Relaxed structures from a DFT study of these cases:
- a 2-atom Mo cluster on TiN(111), with a full layer of O in the places of the next N, and H on one O in three
- a single Mo adatom on TiN(111), with a full layer of O in the places of the next N, and H on one O in three
- a 3-atom Mo cluster on TiN(111), with a full layer of O in the places of the next N, and H on one O in three
- a 4-atom Mo cluster on TiN(111), with a full layer of O in the places of the next N, and H on one O in three
- a 5-atom Mo cluster on TiN(111), with a full layer of O in the places of the next N, and H on one O in three
- a 6-atom Mo cluster on TiN(111), with a full layer of O in the places of the next N, and H on one O in three

They can include metastable forms and reference structures, such as a clean host or a free molecule. Learned potentials proposed many of the starting structures, and made any amorphous part.

A slab (H4MoN36O24Ti48, net moment 1 μB), relaxed in r2SCAN+rVV10 with the first 48 atoms held:
113
Lattice="10.3475 0 0 -5.1737 8.9612 0 0 0 28.8" pbc="T T F"
O 4.307 1.491 2
O 9.481 1.491 2
O 1.72 2.984 2
O 6.894 2.984 2
O -0.866 4.478 2
O 4.307 4.478 2
O 1.72 5.971 2
O 6.894 5.971 2
O -0.866 7.465 2
O 4.307 7.465 2
O -3.454 8.958 2
O 1.72 8.958 2
Ti 0.858 1.491 2.95
Ti 6.032 1.491 2.95
Ti 3.445 2.984 2.95
Ti 8.618 2.984 2.95
Ti 0.858 4.478 2.95
Ti 6.032 4.478 2.95
Ti -1.729 5.971 2.95
Ti 3.445 5.971 2.95
Ti 0.858 7.465 2.95
Ti 6.031 7.465 2.95
Ti -1.729 8.958 2.95
Ti 3.445 8.958 2.95
N 2.583 1.491 4.17
N 7.756 1.491 4.17
N -0.004 2.984 4.17
N 5.17 2.984 4.17
N 2.583 4.478 4.17
N 7.756 4.478 4.17
N -0.004 5.971 4.17
N 5.17 5.971 4.17
N -2.591 7.465 4.17
N 2.583 7.465 4.17
N -0.004 8.958 4.17
N 5.17 8.958 4.17
Ti 4.307 1.491 5.389
Ti 9.481 1.491 5.389
Ti 1.72 2.984 5.389
Ti 6.894 2.984 5.389
Ti -0.866 4.478 5.389
Ti 4.307 4.478 5.389
Ti 1.72 5.971 5.389
Ti 6.894 5.971 5.389
Ti -0.866 7.465 5.389
Ti 4.307 7.465 5.389
Ti -3.454 8.958 5.389
Ti 1.72 8.958 5.389
N 0.853 1.49 6.619
N 6.034 1.484 6.613
N -1.725 2.99 6.615
N 3.451 2.976 6.608
N 0.855 4.479 6.612
N 6.024 4.478 6.611
N -1.733 5.979 6.617
N 3.44 5.974 6.614
N 0.863 7.465 6.613
N 6.023 7.466 6.61
N -1.729 8.945 6.613
N 3.44 8.958 6.618
Ti 2.589 1.474 7.824
Ti 7.762 1.502 7.84
Ti -0.004 2.989 7.829
Ti 5.181 2.963 7.834
Ti 2.579 4.449 7.811
Ti 7.743 4.48 7.828
Ti -0.014 5.976 7.836
Ti 5.168 5.972 7.831
Ti -2.628 7.467 7.836
Ti -0.013 8.948 7.831
Ti 2.578 7.467 7.862
Ti 5.151 8.951 7.858
N 4.311 4.452 9.046
N 1.711 5.963 9.009
N 6.904 0.006 9.074
N 4.297 1.512 9.063
N 9.47 1.486 9.076
N 1.701 2.976 9.061
N 6.879 2.999 9.057
N -0.856 4.467 9.069
N -3.423 5.99 9.082
N -0.844 7.465 9.081
N 4.293 7.472 9.07
N -3.449 8.935 9.069
Ti 3.488 0.064 10.245
Ti 0.897 1.418 10.225
Ti 6.054 1.454 10.219
Ti 8.527 2.998 10.241
Ti 0.906 4.541 10.247
Ti 6.079 4.551 10.238
Ti 3.486 5.924 10.179
Ti 8.628 0.051 10.334
Ti 3.358 2.985 10.255
Ti -1.654 5.92 10.265
Ti 5.931 7.458 10.265
Ti 0.919 7.509 10.352
O 0 0.006 11.278
O 5.141 0.024 11.268
O 2.579 1.478 11.26
O 7.738 1.562 11.282
O -2.588 4.494 11.265
O 5.142 5.964 11.274
O -0.008 2.983 11.375
O 5.171 2.994 11.371
O 2.629 4.377 11.414
O -0.038 5.982 11.42
O -2.6 7.472 11.383
O 2.391 8.073 11.959
Mo 1.836 6.067 12.162
H -0.037 2.914 12.334
H 5.18 2.989 12.333
H -2.612 7.487 12.344
H 2.063 8.81 12.501

A slab (H4MoN36O24Ti48), relaxed in r2SCAN+rVV10 with the first 48 atoms held:
113
Lattice="10.3475 0 0 -5.1737 8.9612 0 0 0 28.8" pbc="T T F"
O 4.307 1.491 2
O 9.481 1.491 2
O 1.72 2.984 2
O 6.894 2.984 2
O -0.866 4.478 2
O 4.307 4.478 2
O 1.72 5.971 2
O 6.894 5.971 2
O -0.866 7.465 2
O 4.307 7.465 2
O -3.454 8.958 2
O 1.72 8.958 2
Ti 0.858 1.491 2.95
Ti 6.032 1.491 2.95
Ti 3.445 2.984 2.95
Ti 8.618 2.984 2.95
Ti 0.858 4.478 2.95
Ti 6.032 4.478 2.95
Ti -1.729 5.971 2.95
Ti 3.445 5.971 2.95
Ti 0.858 7.465 2.95
Ti 6.031 7.465 2.95
Ti -1.729 8.958 2.95
Ti 3.445 8.958 2.95
N 2.583 1.491 4.17
N 7.756 1.491 4.17
N -0.004 2.984 4.17
N 5.17 2.984 4.17
N 2.583 4.478 4.17
N 7.756 4.478 4.17
N -0.004 5.971 4.17
N 5.17 5.971 4.17
N -2.591 7.465 4.17
N 2.583 7.465 4.17
N -0.004 8.958 4.17
N 5.17 8.958 4.17
Ti 4.307 1.491 5.389
Ti 9.481 1.491 5.389
Ti 1.72 2.984 5.389
Ti 6.894 2.984 5.389
Ti -0.866 4.478 5.389
Ti 4.307 4.478 5.389
Ti 1.72 5.971 5.389
Ti 6.894 5.971 5.389
Ti -0.866 7.465 5.389
Ti 4.307 7.465 5.389
Ti -3.454 8.958 5.389
Ti 1.72 8.958 5.389
N 0.865 1.484 6.608
N 6.033 1.499 6.612
N -1.719 2.989 6.61
N 3.453 2.981 6.608
N 0.856 4.47 6.616
N 6.039 4.485 6.608
N -1.728 5.973 6.615
N 3.435 5.974 6.609
N 0.851 7.464 6.615
N 6.032 7.464 6.612
N -1.729 8.955 6.615
N 3.437 8.955 6.607
Ti 5.179 0.014 7.819
Ti 10.323 -0.001 7.814
Ti 2.585 1.509 7.826
Ti 7.766 1.498 7.824
Ti 0.011 2.958 7.832
Ti 5.182 3.009 7.827
Ti 2.595 4.466 7.827
Ti 7.762 4.462 7.826
Ti 0.001 5.959 7.838
Ti 5.15 5.971 7.811
Ti -2.595 7.463 7.846
Ti 2.58 7.465 7.818
N -0.876 7.459 9.043
N -0.859 1.509 9.055
N 4.304 1.486 9.062
N 1.701 2.998 9.068
N 6.874 2.971 9.062
N -0.868 4.49 9.078
N 4.318 4.46 9.056
N -3.443 5.986 9.07
N 1.73 5.986 9.06
N 4.323 7.465 9.064
N 1.724 8.938 9.06
N -3.455 8.951 9.053
Ti 8.651 0.073 10.219
Ti 0.896 1.421 10.233
Ti 6.073 1.436 10.237
Ti 3.372 2.971 10.239
Ti 8.541 2.994 10.234
Ti 0.909 4.524 10.243
Ti 6.067 4.551 10.231
Ti 3.476 5.898 10.221
Ti 0.779 7.46 10.263
Ti 5.998 7.474 10.322
Ti -1.728 8.945 10.317
Ti -1.72 5.99 10.388
O 7.761 1.492 11.249
O 7.741 4.454 11.243
O 5.153 5.972 11.246
O 10.325 0 11.253
O 2.59 1.48 11.263
O 2.599 4.472 11.255
O 5.216 0.07 11.365
O -0.006 2.973 11.372
O 5.17 2.993 11.371
O 0.1 5.886 11.418
O -2.736 7.5 11.418
O 2.595 7.468 11.381
H -0.018 2.982 12.335
H 5.182 3.021 12.333
Mo -0.937 7.377 12.254
H 2.752 7.468 12.331
H -1.59 6.229 13.381

A slab (H4MoN36O24Ti48), relaxed in RPBE with the first 48 atoms held:
113
Lattice="10.3475 0 0 -5.1737 8.9612 0 0 0 28.8" pbc="T T F"
O 4.307 1.491 2
O 9.481 1.491 2
O 1.72 2.984 2
O 6.894 2.984 2
O -0.866 4.478 2
O 4.307 4.478 2
O 1.72 5.971 2
O 6.894 5.971 2
O -0.866 7.465 2
O 4.307 7.465 2
O -3.454 8.958 2
O 1.72 8.958 2
Ti 0.858 1.491 2.95
Ti 6.032 1.491 2.95
Ti 3.445 2.984 2.95
Ti 8.619 2.984 2.95
Ti 0.858 4.478 2.95
Ti 6.032 4.478 2.95
Ti -1.729 5.971 2.95
Ti 3.445 5.971 2.95
Ti 0.858 7.465 2.95
Ti 6.031 7.465 2.95
Ti -1.729 8.958 2.95
Ti 3.445 8.958 2.95
N 2.583 1.491 4.17
N 7.756 1.491 4.17
N -0.004 2.984 4.17
N 5.17 2.984 4.17
N 2.583 4.478 4.17
N 7.756 4.478 4.17
N -0.004 5.971 4.17
N 5.17 5.971 4.17
N -2.591 7.465 4.17
N 2.583 7.465 4.17
N -0.004 8.958 4.17
N 5.17 8.958 4.17
Ti 4.307 1.491 5.389
Ti 9.481 1.491 5.389
Ti 1.72 2.984 5.389
Ti 6.894 2.984 5.389
Ti -0.866 4.478 5.389
Ti 4.307 4.478 5.389
Ti 1.72 5.971 5.389
Ti 6.894 5.971 5.389
Ti -0.866 7.465 5.389
Ti 4.307 7.465 5.389
Ti -3.454 8.958 5.389
Ti 1.72 8.958 5.389
N 6.033 1.487 6.646
N 3.45 2.978 6.643
N 8.621 2.988 6.647
N 0.854 4.476 6.646
N 6.027 4.477 6.645
N -1.733 5.977 6.65
N 3.444 5.973 6.646
N 0.859 7.467 6.647
N 6.027 7.466 6.644
N -1.729 8.949 6.647
N 0.855 1.49 6.65
N 3.441 8.958 6.65
Ti 2.588 1.479 7.886
Ti 7.76 1.498 7.897
Ti -0.008 2.981 7.883
Ti 5.177 2.967 7.894
Ti 2.578 4.456 7.868
Ti 7.749 4.479 7.891
Ti -0.013 5.973 7.888
Ti 5.173 5.971 7.889
Ti -2.619 7.465 7.891
Ti 2.578 7.464 7.908
Ti -0.013 8.957 7.891
Ti 5.157 8.952 7.911
N 4.3 1.513 9.145
N 9.474 1.489 9.148
N 1.703 2.986 9.142
N 6.878 2.993 9.138
N -0.855 4.468 9.147
N 4.306 4.462 9.125
N 1.716 5.968 9.081
N 4.293 7.469 9.142
N -3.446 8.939 9.146
N 1.728 8.958 9.148
N -3.428 5.988 9.156
N -0.846 7.462 9.156
Ti 3.486 0.065 10.344
Ti 0.9 1.422 10.323
Ti 6.061 1.441 10.327
Ti 3.375 2.975 10.345
Ti 8.531 2.993 10.337
Ti 6.076 4.546 10.336
Ti 0.903 4.553 10.329
Ti 3.486 5.926 10.271
Ti 8.644 0.065 10.396
Ti -1.687 5.918 10.352
Ti 0.885 7.487 10.404
Ti 5.934 7.46 10.362
O 0.007 0.008 11.4
O 5.157 0.001 11.398
O 2.58 1.482 11.393
O 7.747 1.535 11.412
O 7.749 4.484 11.396
O 5.138 5.971 11.396
O -0.007 2.981 11.513
O 5.176 2.988 11.515
O -2.606 7.473 11.522
O 2.637 4.404 11.588
O -0.087 5.968 11.6
O 2.505 7.946 12.107
Mo 1.768 6.028 12.294
H -0.054 2.887 12.475
H 5.179 3 12.483
H -2.61 7.482 12.491
H 2.209 8.652 12.719

A slab (H4MoN36O24Ti48), relaxed in PBEsol with the first 48 atoms held:
113
Lattice="10.3475 0 0 -5.1737 8.9612 0 0 0 28.8" pbc="T T F"
O 4.307 1.491 2
O 9.481 1.491 2
O 1.72 2.984 2
O 6.894 2.984 2
O -0.866 4.478 2
O 4.307 4.478 2
O 1.72 5.971 2
O 6.894 5.971 2
O -0.866 7.465 2
O 4.307 7.465 2
O -3.454 8.958 2
O 1.72 8.958 2
Ti 0.858 1.491 2.95
Ti 6.032 1.491 2.95
Ti 3.445 2.984 2.95
Ti 8.619 2.984 2.95
Ti 0.858 4.478 2.95
Ti 6.032 4.478 2.95
Ti -1.729 5.971 2.95
Ti 3.445 5.971 2.95
Ti 0.858 7.465 2.95
Ti 6.031 7.465 2.95
Ti -1.729 8.958 2.95
Ti 3.445 8.958 2.95
N 2.583 1.491 4.17
N 7.756 1.491 4.17
N -0.004 2.984 4.17
N 5.17 2.984 4.17
N 2.583 4.478 4.17
N 7.756 4.478 4.17
N -0.004 5.971 4.17
N 5.17 5.971 4.17
N -2.591 7.465 4.17
N 2.583 7.465 4.17
N -0.004 8.958 4.17
N 5.17 8.958 4.17
Ti 4.307 1.491 5.389
Ti 9.481 1.491 5.389
Ti 1.72 2.984 5.389
Ti 6.894 2.984 5.389
Ti -0.866 4.478 5.389
Ti 4.307 4.478 5.389
Ti 1.72 5.971 5.389
Ti 6.894 5.971 5.389
Ti -0.866 7.465 5.389
Ti 4.307 7.465 5.389
Ti -3.454 8.958 5.389
Ti 1.72 8.958 5.389
N 0.854 1.491 6.604
N 6.032 1.489 6.6
N -1.726 2.989 6.601
N 3.449 2.978 6.598
N 0.853 4.474 6.601
N 6.026 4.477 6.599
N -1.732 5.977 6.605
N 3.443 5.973 6.6
N 0.86 7.466 6.602
N 6.028 7.467 6.598
N -1.73 8.948 6.601
N 3.441 8.957 6.604
Ti 2.588 1.48 7.806
Ti 7.758 1.5 7.813
Ti -0.012 2.977 7.818
Ti 5.173 2.97 7.827
Ti 2.575 4.458 7.796
Ti 7.75 4.481 7.81
Ti -0.009 5.973 7.812
Ti 5.175 5.973 7.807
Ti -2.616 7.465 7.822
Ti 2.579 7.466 7.839
Ti -0.014 8.96 7.808
Ti 5.155 8.951 7.83
N 6.9 0 9.036
N 4.298 1.512 9.035
N 9.475 1.494 9.038
N 1.705 2.983 9.034
N 6.879 2.994 9.029
N -0.857 4.469 9.04
N 4.31 4.458 9.016
N -3.428 5.988 9.048
N 1.718 5.968 8.972
N -0.851 7.464 9.044
N 4.29 7.467 9.039
N -3.448 8.939 9.037
Ti 3.494 5.911 10.129
Ti 3.488 0.069 10.208
Ti 8.653 0.078 10.242
Ti 0.904 1.421 10.189
Ti 6.059 1.441 10.185
Ti 3.373 2.972 10.21
Ti 8.525 2.991 10.203
Ti 0.901 4.547 10.197
Ti 6.077 4.55 10.199
Ti -1.683 5.914 10.219
Ti 5.93 7.46 10.223
Ti 0.879 7.489 10.262
O 0.002 0.007 11.234
O 5.155 0.007 11.233
O 2.58 1.48 11.231
O 7.75 4.484 11.231
O 5.141 5.968 11.232
O 7.742 1.526 11.251
O -0.01 2.979 11.331
O 5.176 2.988 11.331
O -2.604 7.473 11.337
O 2.638 4.404 11.405
O -0.077 5.977 11.412
O 2.428 7.954 11.82
Mo 1.77 6.019 12.087
H -0.046 2.9 12.298
H 5.183 2.996 12.303
H -2.61 7.485 12.309
H 2.117 8.699 12.389

A slab (H4Mo2N36O24Ti48, net moment 0.9 μB), relaxed in r2SCAN+rVV10 with the first 48 atoms held:
114
Lattice="10.3475 0 0 -5.1737 8.9612 0 0 0 28.8" pbc="T T F"
O 4.307 1.491 2
O 9.481 1.491 2
O 1.72 2.984 2
O 6.894 2.984 2
O -0.866 4.478 2
O 4.307 4.478 2
O 1.72 5.971 2
O 6.894 5.971 2
O -0.866 7.465 2
O 4.307 7.465 2
O -3.454 8.958 2
O 1.72 8.958 2
Ti 0.858 1.491 2.95
Ti 6.032 1.491 2.95
Ti 3.445 2.984 2.95
Ti 8.618 2.984 2.95
Ti 0.858 4.478 2.95
Ti 6.032 4.478 2.95
Ti -1.729 5.971 2.95
Ti 3.445 5.971 2.95
Ti 0.858 7.465 2.95
Ti 6.031 7.465 2.95
Ti -1.729 8.958 2.95
Ti 3.445 8.958 2.95
N 2.583 1.491 4.17
N 7.756 1.491 4.17
N -0.004 2.984 4.17
N 5.17 2.984 4.17
N 2.583 4.478 4.17
N 7.756 4.478 4.17
N -0.004 5.971 4.17
N 5.17 5.971 4.17
N -2.591 7.465 4.17
N 2.583 7.465 4.17
N -0.004 8.958 4.17
N 5.17 8.958 4.17
Ti 4.307 1.491 5.389
Ti 9.481 1.491 5.389
Ti 1.72 2.984 5.389
Ti 6.894 2.984 5.389
Ti -0.866 4.478 5.389
Ti 4.307 4.478 5.389
Ti 1.72 5.971 5.389
Ti 6.894 5.971 5.389
Ti -0.866 7.465 5.389
Ti 4.307 7.465 5.389
Ti -3.454 8.958 5.389
Ti 1.72 8.958 5.389
N 0.856 1.495 6.615
N 6.029 1.493 6.618
N 3.453 2.988 6.617
N 8.623 2.984 6.616
N 0.858 4.474 6.615
N 6.03 4.474 6.615
N -1.73 5.975 6.616
N 3.446 5.976 6.618
N 0.863 7.465 6.617
N 6.035 7.467 6.615
N -1.731 8.957 6.613
N 3.439 8.954 6.616
Ti 2.584 1.495 7.838
Ti 7.756 1.497 7.846
Ti 2.578 4.481 7.845
Ti 7.759 4.474 7.839
Ti -0.003 5.969 7.838
Ti 5.175 5.971 7.845
Ti -0.007 8.954 7.844
Ti 5.164 8.959 7.837
Ti -0.004 2.99 7.859
Ti 5.179 2.989 7.866
Ti -2.588 7.465 7.857
Ti 2.58 7.463 7.864
N -0.863 1.497 9.066
N 4.314 1.502 9.074
N 1.713 2.986 9.066
N 6.882 2.985 9.077
N -0.857 4.463 9.07
N 4.319 4.468 9.078
N 1.727 5.981 9.077
N 6.885 5.983 9.057
N -0.872 7.481 9.057
N 4.294 7.465 9.075
N -3.446 8.948 9.067
N 1.725 8.945 9.077
Ti 0.897 1.428 10.229
Ti 8.54 2.961 10.234
Ti 0.921 4.535 10.24
Ti -1.713 5.948 10.159
Ti 3.484 0.074 10.263
Ti 8.662 0.067 10.263
Ti 6.07 1.415 10.259
Ti 3.368 2.984 10.256
Ti 6.079 4.546 10.26
Ti 3.497 5.902 10.26
Ti 0.779 7.462 10.255
Ti 5.951 7.473 10.257
O 10.344 0.003 11.273
O 2.576 1.492 11.272
O 7.756 1.487 11.28
O 2.585 4.477 11.28
O 5.178 5.974 11.279
O -0.012 8.952 11.28
O -0.004 2.982 11.427
O 5.171 2.985 11.389
O -2.566 4.485 11.356
O -0.022 5.953 11.355
O -2.595 7.471 11.38
O 2.581 7.463 11.389
H -2.593 7.46 12.348
H 0.125 2.749 12.358
H 5.165 2.985 12.351
H 2.575 7.464 12.351
Mo -1.189 5.037 12.98
Mo -1.328 5.279 14.953

A slab (H4Mo2N36O24Ti48, net moment 0.9 μB), relaxed in r2SCAN+rVV10 with the first 48 atoms held:
114
Lattice="10.3475 0 0 -5.1737 8.9612 0 0 0 28.8" pbc="T T F"
O 4.307 1.491 2
O 9.481 1.491 2
O 1.72 2.984 2
O 6.894 2.984 2
O -0.866 4.478 2
O 4.307 4.478 2
O 1.72 5.971 2
O 6.894 5.971 2
O -0.866 7.465 2
O 4.307 7.465 2
O -3.454 8.958 2
O 1.72 8.958 2
Ti 0.858 1.491 2.95
Ti 6.032 1.491 2.95
Ti 3.445 2.984 2.95
Ti 8.618 2.984 2.95
Ti 0.858 4.478 2.95
Ti 6.032 4.478 2.95
Ti -1.729 5.971 2.95
Ti 3.445 5.971 2.95
Ti 0.858 7.465 2.95
Ti 6.031 7.465 2.95
Ti -1.729 8.958 2.95
Ti 3.445 8.958 2.95
N 2.583 1.491 4.17
N 7.756 1.491 4.17
N -0.004 2.984 4.17
N 5.17 2.984 4.17
N 2.583 4.478 4.17
N 7.756 4.478 4.17
N -0.004 5.971 4.17
N 5.17 5.971 4.17
N -2.591 7.465 4.17
N 2.583 7.465 4.17
N -0.004 8.958 4.17
N 5.17 8.958 4.17
Ti 4.307 1.491 5.389
Ti 9.481 1.491 5.389
Ti 1.72 2.984 5.389
Ti 6.894 2.984 5.389
Ti -0.866 4.478 5.389
Ti 4.307 4.478 5.389
Ti 1.72 5.971 5.389
Ti 6.894 5.971 5.389
Ti -0.866 7.465 5.389
Ti 4.307 7.465 5.389
Ti -3.454 8.958 5.389
Ti 1.72 8.958 5.389
N 0.854 1.493 6.615
N 6.03 1.492 6.614
N 3.448 2.983 6.614
N 8.621 2.985 6.616
N 0.858 4.474 6.615
N 6.031 4.476 6.615
N -1.729 5.973 6.615
N 3.445 5.974 6.615
N 0.861 7.462 6.615
N 6.033 7.465 6.615
N -1.731 8.954 6.612
N 3.441 8.956 6.614
Ti 2.582 1.489 7.836
Ti 7.756 1.493 7.842
Ti 2.585 4.479 7.841
Ti 7.754 4.479 7.84
Ti -0.007 5.964 7.845
Ti 5.173 5.969 7.841
Ti -0.005 8.958 7.835
Ti 5.165 8.954 7.843
Ti -0.008 2.987 7.86
Ti 5.171 2.986 7.856
Ti -2.595 7.459 7.86
Ti 2.585 7.464 7.858
N -0.86 1.497 9.068
N 4.313 1.501 9.07
N 1.709 2.985 9.071
N 6.887 2.977 9.064
N -0.858 4.466 9.071
N 4.304 4.467 9.063
N -3.448 5.982 9.067
N 1.724 5.981 9.069
N -0.875 7.47 9.063
N 4.293 7.467 9.071
N 1.726 8.947 9.071
N -3.445 8.952 9.064
Ti 0.897 1.417 10.249
Ti 8.562 2.966 10.23
Ti 6.053 4.521 10.192
Ti -1.675 5.928 10.22
Ti 3.464 5.911 10.234
Ti 5.963 7.488 10.225
Ti 3.486 0.071 10.255
Ti 8.655 0.073 10.26
Ti 6.072 1.418 10.253
Ti 3.361 2.983 10.255
Ti 0.903 4.548 10.259
Ti 0.776 7.461 10.252
O 2.581 1.491 11.272
O 7.752 1.497 11.288
O 2.589 4.478 11.286
O -0.007 5.967 11.285
O -0.004 8.957 11.272
O 5.167 8.955 11.284
O 0.003 2.98 11.392
O 5.163 2.972 11.372
O 7.752 4.479 11.366
O 5.169 5.974 11.358
O -2.581 7.479 11.37
O 2.577 7.469 11.391
H 5.204 3.006 12.341
H -2.582 7.433 12.339
H 0.054 2.941 12.352
H 2.529 7.489 12.353
Mo 7.434 4.682 13.396
Mo 5.664 5.711 13.407

A slab (H4Mo2N36O24Ti48, net moment 0.9 μB), relaxed in r2SCAN+rVV10 with the first 48 atoms held:
114
Lattice="10.3475 0 0 -5.1737 8.9612 0 0 0 28.8" pbc="T T F"
O 4.307 1.491 2
O 9.481 1.491 2
O 1.72 2.984 2
O 6.894 2.984 2
O -0.866 4.478 2
O 4.307 4.478 2
O 1.72 5.971 2
O 6.894 5.971 2
O -0.866 7.465 2
O 4.307 7.465 2
O -3.454 8.958 2
O 1.72 8.958 2
Ti 0.858 1.491 2.95
Ti 6.032 1.491 2.95
Ti 3.445 2.984 2.95
Ti 8.618 2.984 2.95
Ti 0.858 4.478 2.95
Ti 6.032 4.478 2.95
Ti -1.729 5.971 2.95
Ti 3.445 5.971 2.95
Ti 0.858 7.465 2.95
Ti 6.031 7.465 2.95
Ti -1.729 8.958 2.95
Ti 3.445 8.958 2.95
N 2.583 1.491 4.17
N 7.756 1.491 4.17
N -0.004 2.984 4.17
N 5.17 2.984 4.17
N 2.583 4.478 4.17
N 7.756 4.478 4.17
N -0.004 5.971 4.17
N 5.17 5.971 4.17
N -2.591 7.465 4.17
N 2.583 7.465 4.17
N -0.004 8.958 4.17
N 5.17 8.958 4.17
Ti 4.307 1.491 5.389
Ti 9.481 1.491 5.389
Ti 1.72 2.984 5.389
Ti 6.894 2.984 5.389
Ti -0.866 4.478 5.389
Ti 4.307 4.478 5.389
Ti 1.72 5.971 5.389
Ti 6.894 5.971 5.389
Ti -0.866 7.465 5.389
Ti 4.307 7.465 5.389
Ti -3.454 8.958 5.389
Ti 1.72 8.958 5.389
N 0.857 1.493 6.614
N 6.027 1.494 6.616
N 3.448 2.985 6.615
N 8.621 2.984 6.613
N 0.858 4.477 6.615
N 6.032 4.475 6.617
N -1.73 5.974 6.615
N 3.444 5.974 6.614
N 0.861 7.466 6.614
N 6.037 7.462 6.616
N -1.731 8.957 6.617
N 3.443 8.955 6.613
Ti 2.581 1.493 7.843
Ti 7.752 1.491 7.836
Ti 2.586 4.481 7.837
Ti 7.759 4.478 7.843
Ti -0.003 5.976 7.838
Ti 5.164 5.968 7.844
Ti -0.004 8.951 7.844
Ti 5.172 8.955 7.836
Ti -0.002 2.987 7.855
Ti 5.165 2.987 7.862
Ti -2.586 7.462 7.862
Ti 2.582 7.463 7.856
N -0.861 1.501 9.066
N 4.31 1.504 9.077
N 1.715 2.969 9.055
N 6.882 2.985 9.074
N -0.877 4.466 9.055
N 4.314 4.468 9.077
N -3.443 5.98 9.076
N 1.729 5.986 9.067
N -0.878 7.466 9.077
N 4.3 7.464 9.065
N -3.446 8.948 9.074
N 1.724 8.952 9.065
Ti 8.656 0.063 10.229
Ti 0.873 4.503 10.159
Ti 3.504 5.916 10.236
Ti 0.78 7.489 10.236
Ti 3.482 0.075 10.26
Ti 0.894 1.416 10.259
Ti 6.073 1.423 10.256
Ti 3.364 2.991 10.256
Ti 8.536 2.978 10.259
Ti 6.08 4.549 10.26
Ti -1.682 5.904 10.256
Ti 5.952 7.467 10.256
O 5.17 0 11.281
O 2.575 1.497 11.28
O 7.757 1.484 11.273
O -2.582 4.474 11.28
O 5.172 5.973 11.281
O 5.163 8.955 11.273
O -0.01 2.974 11.373
O 5.167 2.985 11.389
O 2.566 4.495 11.358
O 0.019 5.966 11.358
O -2.59 7.463 11.389
O 2.584 7.467 11.427
H 0.018 3.022 12.344
H 5.167 2.977 12.351
H -2.595 7.458 12.351
H 2.718 7.699 12.356
Mo 1.359 5.346 12.977
Mo 1.006 4.733 14.845

A slab (H4Mo2N36O24Ti48, net moment 1 μB), relaxed in r2SCAN+rVV10 with the first 48 atoms held:
114
Lattice="10.3475 0 0 -5.1737 8.9612 0 0 0 28.8" pbc="T T F"
O 4.307 1.491 2
O 9.481 1.491 2
O 1.72 2.984 2
O 6.894 2.984 2
O -0.866 4.478 2
O 4.307 4.478 2
O 1.72 5.971 2
O 6.894 5.971 2
O -0.866 7.465 2
O 4.307 7.465 2
O -3.454 8.958 2
O 1.72 8.958 2
Ti 0.858 1.491 2.95
Ti 6.032 1.491 2.95
Ti 3.445 2.984 2.95
Ti 8.618 2.984 2.95
Ti 0.858 4.478 2.95
Ti 6.032 4.478 2.95
Ti -1.729 5.971 2.95
Ti 3.445 5.971 2.95
Ti 0.858 7.465 2.95
Ti 6.031 7.465 2.95
Ti -1.729 8.958 2.95
Ti 3.445 8.958 2.95
N 2.583 1.491 4.17
N 7.756 1.491 4.17
N -0.004 2.984 4.17
N 5.17 2.984 4.17
N 2.583 4.478 4.17
N 7.756 4.478 4.17
N -0.004 5.971 4.17
N 5.17 5.971 4.17
N -2.591 7.465 4.17
N 2.583 7.465 4.17
N -0.004 8.958 4.17
N 5.17 8.958 4.17
Ti 4.307 1.491 5.389
Ti 9.481 1.491 5.389
Ti 1.72 2.984 5.389
Ti 6.894 2.984 5.389
Ti -0.866 4.478 5.389
Ti 4.307 4.478 5.389
Ti 1.72 5.971 5.389
Ti 6.894 5.971 5.389
Ti -0.866 7.465 5.389
Ti 4.307 7.465 5.389
Ti -3.454 8.958 5.389
Ti 1.72 8.958 5.389
N 0.856 1.493 6.613
N 6.029 1.491 6.617
N 3.45 2.987 6.616
N 8.621 2.983 6.614
N 0.857 4.475 6.615
N 6.031 4.475 6.615
N -1.729 5.972 6.615
N 3.446 5.974 6.617
N 0.861 7.464 6.615
N 6.034 7.465 6.613
N -1.731 8.956 6.613
N 3.44 8.955 6.616
Ti 2.585 1.494 7.836
Ti 7.756 1.497 7.844
Ti 2.577 4.481 7.843
Ti 7.757 4.473 7.838
Ti -0.002 5.968 7.838
Ti 5.173 5.971 7.843
Ti -0.006 8.954 7.843
Ti 5.165 8.957 7.836
Ti -0.005 2.986 7.855
Ti 5.175 2.986 7.862
Ti -2.589 7.461 7.855
Ti 2.578 7.461 7.862
N -0.863 1.497 9.065
N 4.314 1.501 9.073
N 1.714 2.985 9.064
N 6.883 2.983 9.076
N -0.858 4.463 9.068
N 4.318 4.469 9.076
N 1.727 5.981 9.077
N 6.884 5.983 9.056
N -0.872 7.48 9.056
N 4.295 7.464 9.073
N -3.448 8.949 9.065
N 1.723 8.945 9.076
Ti 0.896 1.425 10.228
Ti 8.54 2.959 10.234
Ti 0.92 4.533 10.235
Ti -1.714 5.945 10.157
Ti 3.483 0.073 10.258
Ti 8.662 0.065 10.257
Ti 6.07 1.414 10.259
Ti 3.366 2.982 10.255
Ti 6.076 4.545 10.256
Ti 3.495 5.901 10.26
Ti 0.779 7.46 10.255
Ti 5.949 7.471 10.256
O -0.003 0.004 11.274
O 2.576 1.493 11.274
O 7.757 1.487 11.282
O 2.586 4.476 11.282
O 5.178 5.975 11.28
O -0.011 8.953 11.28
O -0.004 2.983 11.429
O 5.171 2.986 11.389
O -2.566 4.485 11.359
O -0.022 5.954 11.359
O -2.595 7.473 11.38
O 2.581 7.465 11.389
H -2.595 7.471 12.348
H 0.13 2.748 12.358
H 5.163 2.99 12.351
H 2.58 7.472 12.352
Mo -1.194 5.045 12.968
Mo -1.349 5.314 14.932
